Relaxed surfaces of HgO2 (Pbca)

Miller indices refer to the conventional cell with roughly a = 4.7 Å, b = 6.4 Å, c = 6.3 Å. A slab's termination, or an adsorbate's site, needn't be the most stable one. Unless it was free, the lattice is the bulk crystal's, which may come from another functional.

A (111) slab (32 Hg and 64 O atoms), relaxed in r2SCAN with the first 34 atoms held:
96
Lattice="7.8287 0 0 1.9757 14.3756 0 0 0 27.045" pbc="T T F"
O 6.468 0.962 11.305
O 3.541 8.15 11.305
Hg 0.988 1.996 12.189
Hg 4.902 1.996 12.189
Hg 3.439 5.59 12.189
Hg 7.353 5.59 12.189
Hg 1.976 9.184 12.189
Hg 5.89 9.184 12.189
Hg 4.427 12.778 12.189
Hg 8.341 12.778 12.189
O 3.337 3.03 13.073
O 8.239 10.218 13.073
O 1.873 5.922 13.508
O 6.494 6.911 13.537
O 6.776 13.11 13.508
O 3.568 14.099 13.537
O 6.749 3.372 13.625
O 3.823 10.56 13.625
O 7.957 2.616 13.972
O 5.031 9.803 13.972
O 5.004 0.066 14.089
O 5.286 6.264 14.06
O 2.078 7.254 14.089
O 2.359 13.452 14.06
O 3.541 2.958 14.524
O 8.443 10.146 14.524
Hg 3.439 0.398 15.408
Hg 7.353 0.398 15.408
Hg 1.976 3.992 15.408
Hg 5.89 3.992 15.408
Hg 4.427 7.586 15.408
Hg 8.341 7.586 15.408
Hg 2.964 11.18 15.408
Hg 6.878 11.18 15.408
O 0.353 1.881 7.318
O 1.994 6.398 7.337
O 5.256 9.069 7.318
O 6.896 13.586 7.337
O 8.132 3.132 7.696
O 5.206 10.32 7.696
Hg 2.814 0.532 7.994
O 3.794 2.288 7.972
Hg 7.716 7.719 7.994
O 8.696 9.475 7.972
O 2.719 5.953 8.248
O 6.462 6.119 8.204
O 7.621 13.14 8.248
O 3.535 13.307 8.204
Hg 6.482 3.688 8.924
Hg 3.555 10.876 8.924
Hg 4.912 7.13 9.032
Hg 1.986 14.318 9.032
Hg 2.663 3.479 9.121
Hg 7.565 10.666 9.121
O 6.36 1.103 9.878
O 3.434 8.291 9.878
O 4.936 3.974 10.345
O 2.01 11.162 10.345
O 1.65 4.776 10.391
O 6.552 11.964 10.391
O 2.045 1.228 10.589
O 6.947 8.416 10.589
O 8.276 4.184 10.907
O 5.35 11.372 10.907
O 5.071 5.28 10.953
O 2.144 12.468 10.953
O 3.134 0.511 11.07
O 8.037 7.699 11.07
O 8.142 4.929 16.366
O 5.216 12.117 16.366
O 1.835 0.719 16.629
O 3.743 5.494 16.597
O 6.737 7.907 16.629
O 8.645 12.682 16.597
O 6.379 1.798 16.801
O 3.453 8.985 16.801
O 4.916 4.764 17.036
O 1.989 11.952 17.036
O 2.036 2.049 17.189
O 6.938 9.237 17.189
O 5.203 1.182 17.4
O 2.277 8.37 17.4
O 8.183 4.79 17.806
O 5.257 11.977 17.806
Hg 4.135 2.624 18.436
Hg 9.037 9.812 18.436
Hg 8.03 2.302 18.453
Hg 6.735 6.131 18.473
Hg 5.104 9.49 18.453
Hg 3.809 13.319 18.473
O 0.306 0.081 19.28
Hg 3.88 5.688 19.335
O 5.208 7.269 19.28
Hg 8.782 12.876 19.335
O 2.992 3.898 19.512
O 7.894 11.086 19.512

A (010) slab (8 Hg and 16 O atoms), relaxed in r2SCAN:
24
Lattice="4.7234 0 0 0 6.3224 0 0 0 24.6346" pbc="T T F"
O 4.301 3.608 7.252
O 1.939 5.875 7.252
Hg 2.358 3.176 7.694
Hg 4.72 6.307 7.694
O 2.761 0.428 8.097
O 0.399 2.733 8.097
O 2.771 3.6 10.334
O 0.409 5.883 10.334
Hg 2.371 0.004 10.76
Hg 0.01 3.157 10.76
O 4.332 0.439 11.198
O 1.97 2.722 11.198
O 4.332 3.6 13.437
O 1.97 5.883 13.437
Hg 2.371 3.165 13.875
Hg 0.01 6.318 13.875
O 2.771 0.439 14.301
O 0.409 2.722 14.301
O 2.761 3.589 16.538
O 0.399 5.894 16.538
Hg 2.358 0.015 16.94
Hg 4.72 3.146 16.94
O 4.301 0.447 17.383
O 1.939 2.714 17.383

A (010) slab with H added as an adsorbate (1 H, 16 Hg and 32 O atoms), relaxed in r2SCAN with the first 24 atoms held:
49
Lattice="4.7234 6.3224 0 -4.7234 6.3224 0 0 0 24.6346" pbc="T T F"
O -0.423 3.608 6.002
O -2.784 5.875 6.002
O 1.939 5.875 6.002
O -0.423 9.931 6.002
Hg -2.365 3.176 6.444
Hg 2.358 3.176 6.444
Hg -0.004 6.307 6.444
Hg -0.004 12.63 6.444
O 0.399 2.733 6.847
O -1.963 6.751 6.847
O 2.761 6.751 6.847
O 0.399 9.056 6.847
O -1.952 3.6 9.084
O -4.314 5.883 9.084
O 0.409 5.883 9.084
O -1.952 9.923 9.084
Hg 0.01 3.157 9.51
Hg -2.352 6.327 9.51
Hg 2.371 6.327 9.51
Hg 0.01 9.479 9.51
O 1.97 2.722 9.948
O -0.392 6.761 9.948
O 4.332 6.761 9.948
O 1.97 9.045 9.948
O -2.738 5.843 12.057
O -0.428 3.549 12.201
O 1.993 5.834 12.185
O -0.428 9.876 12.178
Hg 2.333 3.134 12.644
Hg 0.029 6.259 12.567
Hg 2.332 9.435 12.64
Hg 0.023 12.543 12.729
O -1.932 6.771 12.837
O 0.371 2.658 13.04
O 0.362 8.971 13.012
O 2.749 6.728 13.057
O 0.531 11.926 14.952
O -1.986 3.493 15.243
O 2.648 3.673 15.265
O 0.346 5.937 15.263
Hg -2.39 6.219 15.46
Hg -0.066 9.68 15.617
Hg -0.051 3.011 15.736
Hg 2.181 6.503 15.908
O -0.538 6.863 15.949
H 4.526 6.501 16.028
O 1.936 2.713 16.076
O 1.849 9.16 16.16
O 3.947 7.087 16.605

A (010) slab (16 Hg and 32 O atoms), relaxed in r2SCAN with the first 24 atoms held:
48
Lattice="4.7234 6.3224 0 -4.7234 6.3224 0 0 0 24.6346" pbc="T T F"
O -0.423 3.608 6.002
O -2.784 5.875 6.002
O 1.939 5.875 6.002
O -0.423 9.931 6.002
Hg -2.365 3.176 6.444
Hg 2.358 3.176 6.444
Hg -0.004 6.307 6.444
Hg -0.004 12.63 6.444
O 0.399 2.733 6.847
O -1.963 6.751 6.847
O 2.761 6.751 6.847
O 0.399 9.056 6.847
O -1.952 3.6 9.084
O -4.314 5.883 9.084
O 0.409 5.883 9.084
O -1.952 9.923 9.084
Hg 0.01 3.157 9.51
Hg -2.352 6.327 9.51
Hg 2.371 6.327 9.51
Hg 0.01 9.479 9.51
O 1.97 2.722 9.948
O -0.392 6.761 9.948
O 4.332 6.761 9.948
O 1.97 9.045 9.948
O -2.686 5.703 11.966
O 2.064 5.657 12.126
O -0.454 9.671 12.206
O -0.466 3.402 12.276
Hg 0.095 6.103 12.49
Hg -2.431 9.272 12.643
Hg 0.074 12.375 12.663
O -1.879 6.616 12.75
Hg 2.303 9.322 12.774
O 0.344 2.449 13.019
O 2.81 6.546 13.005
O 0.331 8.754 13.023
O 0.863 11.331 14.598
O 0.516 6.079 15.068
O -2.139 9.769 15.212
Hg -2.204 5.805 15.318
O -1.828 3.088 15.396
Hg -0.087 9.489 15.588
Hg 2.358 6.296 15.922
O -0.468 6.726 15.89
O 1.922 8.965 16.183
Hg 0.498 1.736 16.401
O 1.783 3.309 16.381
O 4.098 6.478 16.844

A (010) slab with H added as an adsorbate (1 H, 16 Hg and 32 O atoms, net moment 1 μB), relaxed in HSE06+D4 with the first 24 atoms held:
49
Lattice="4.7234 6.3224 0 -4.7234 6.3224 0 0 0 24.6346" pbc="T T F"
O -0.423 3.608 6.002
O -2.784 5.875 6.002
O 1.939 5.875 6.002
O -0.423 9.931 6.002
Hg -2.365 3.176 6.444
Hg 2.358 3.176 6.444
Hg -0.004 6.307 6.444
Hg -0.004 12.63 6.444
O 0.399 2.733 6.847
O -1.963 6.751 6.847
O 2.761 6.751 6.847
O 0.399 9.056 6.847
O -1.952 3.6 9.084
O -4.314 5.883 9.084
O 0.409 5.883 9.084
O -1.952 9.923 9.084
Hg 0.01 3.157 9.51
Hg -2.352 6.327 9.51
Hg 2.371 6.327 9.51
Hg 0.01 9.479 9.51
O 1.97 2.722 9.948
O -0.392 6.761 9.948
O 4.332 6.761 9.948
O 1.97 9.045 9.948
O -2.737 5.943 12.101
O -0.404 3.608 12.223
O 1.992 5.927 12.226
O -0.414 9.948 12.178
Hg 2.351 3.191 12.529
Hg -2.369 3.18 12.615
Hg 0.041 6.351 12.587
Hg -4.689 6.326 12.692
O -1.912 6.837 12.877
O 0.427 2.795 13.079
O 2.785 6.782 13.079
O 0.383 9.128 13.06
O -4.17 5.76 15.031
O -1.931 3.656 15.225
O 0.397 6.12 15.344
O 2.656 3.783 15.369
Hg -2.342 6.326 15.493
Hg 0.078 9.925 15.558
Hg -0.046 3.14 15.731
Hg 2.196 6.765 15.941
O -0.532 7.059 15.944
H -0.164 0.35 16.027
O 2.006 2.997 16.176
O 1.944 9.33 16.186
O -0.726 0.983 16.576

A (010) slab (16 Hg and 32 O atoms), relaxed in HSE06+D4 with the first 24 atoms held:
48
Lattice="4.7234 6.3224 0 -4.7234 6.3224 0 0 0 24.6346" pbc="T T F"
O -0.423 3.608 6.002
O -2.784 5.875 6.002
O 1.939 5.875 6.002
O -0.423 9.931 6.002
Hg -2.365 3.176 6.444
Hg 2.358 3.176 6.444
Hg -0.004 6.307 6.444
Hg -0.004 12.63 6.444
O 0.399 2.733 6.847
O -1.963 6.751 6.847
O 2.761 6.751 6.847
O 0.399 9.056 6.847
O -1.952 3.6 9.084
O -4.314 5.883 9.084
O 0.409 5.883 9.084
O -1.952 9.923 9.084
Hg 0.01 3.157 9.51
Hg -2.352 6.327 9.51
Hg 2.371 6.327 9.51
Hg 0.01 9.479 9.51
O 1.97 2.722 9.948
O -0.392 6.761 9.948
O 4.332 6.761 9.948
O 1.97 9.045 9.948
O -0.39 3.59 12.192
O -2.751 5.893 12.192
O 1.972 5.893 12.192
O -0.39 9.913 12.192
Hg -2.343 3.164 12.614
Hg -4.705 6.319 12.614
Hg 0.019 6.319 12.614
Hg -2.343 9.487 12.614
O 0.425 2.736 13.021
O -1.937 6.748 13.021
O 2.786 6.748 13.021
O 0.425 9.058 13.021
O -1.922 3.573 15.279
O -4.284 5.91 15.279
O 0.44 5.91 15.279
O -1.922 9.896 15.279
Hg 0.031 3.15 15.675
Hg -2.331 6.333 15.675
Hg 2.392 6.333 15.675
Hg 0.031 9.473 15.675
O 1.97 2.723 16.094
O -0.392 6.761 16.094
O 4.332 6.761 16.094
O 1.97 9.045 16.094

A (010) slab with H added as an adsorbate (1 H, 16 Hg and 32 O atoms, net moment 1 μB), relaxed in HSE06+D4 with the first 24 atoms held:
49
Lattice="4.7234 6.3224 0 -4.7234 6.3224 0 0 0 24.6346" pbc="T T F"
O -0.423 3.608 6.002
O -2.784 5.875 6.002
O 1.939 5.875 6.002
O -0.423 9.931 6.002
Hg -2.365 3.176 6.444
Hg 2.358 3.176 6.444
Hg -0.004 6.307 6.444
Hg -0.004 12.63 6.444
O 0.399 2.733 6.847
O -1.963 6.751 6.847
O 2.761 6.751 6.847
O 0.399 9.056 6.847
O -1.952 3.6 9.084
O -4.314 5.883 9.084
O 0.409 5.883 9.084
O -1.952 9.923 9.084
Hg 0.01 3.157 9.51
Hg -2.352 6.327 9.51
Hg 2.371 6.327 9.51
Hg 0.01 9.479 9.51
O 1.97 2.722 9.948
O -0.392 6.761 9.948
O 4.332 6.761 9.948
O 1.97 9.045 9.948
O -2.75 5.949 12.118
O -0.412 3.617 12.189
O 1.988 5.924 12.23
O -0.406 9.937 12.182
Hg 0.031 6.355 12.488
Hg -2.364 3.185 12.608
Hg 2.359 3.221 12.617
Hg -4.708 6.332 12.718
O -1.903 6.806 12.909
O 0.408 2.778 13.031
O 0.403 9.073 13.01
O 2.753 6.745 13.141
O -4.196 5.753 15.035
O -1.896 3.56 15.254
O 2.709 3.783 15.306
O 0.439 6.05 15.401
Hg -2.367 6.269 15.448
Hg -0.004 9.819 15.595
Hg 0.019 3.042 15.729
O 1.999 2.757 16.041
Hg 2.351 6.613 16.008
O -0.437 6.797 16.022
O 1.885 9.181 16.082
H -0.079 0.262 16.224
O 4.067 7.159 16.808
